Relaxed surfaces of BaMn2Co4Ge2 (P4/mmm)

Miller indices refer to the conventional cell with roughly a = 4.0 Å, c = 8.8 Å. A slab's termination, or an adsorbate's site, needn't be the most stable one. Unless it was free, the lattice is the bulk crystal's, which may come from another functional.

A (001) slab with Ba beyond the crystal's formula (Ba2Co4Ge2Mn2, net moment 9.5 μB), relaxed in r2SCAN:
10
Lattice="4.1036 0 0 0 4.1036 0 0 0 24.7343" pbc="T T F"
Ba 2.052 2.052 8.213
Ge 0 0 9.776
Co 2.052 0 10.98
Co 0 2.052 10.98
Mn 0 0 12.367
Mn 2.052 2.052 12.367
Co 2.052 0 13.754
Co 0 2.052 13.754
Ge 0 0 14.958
Ba 2.052 2.052 16.521
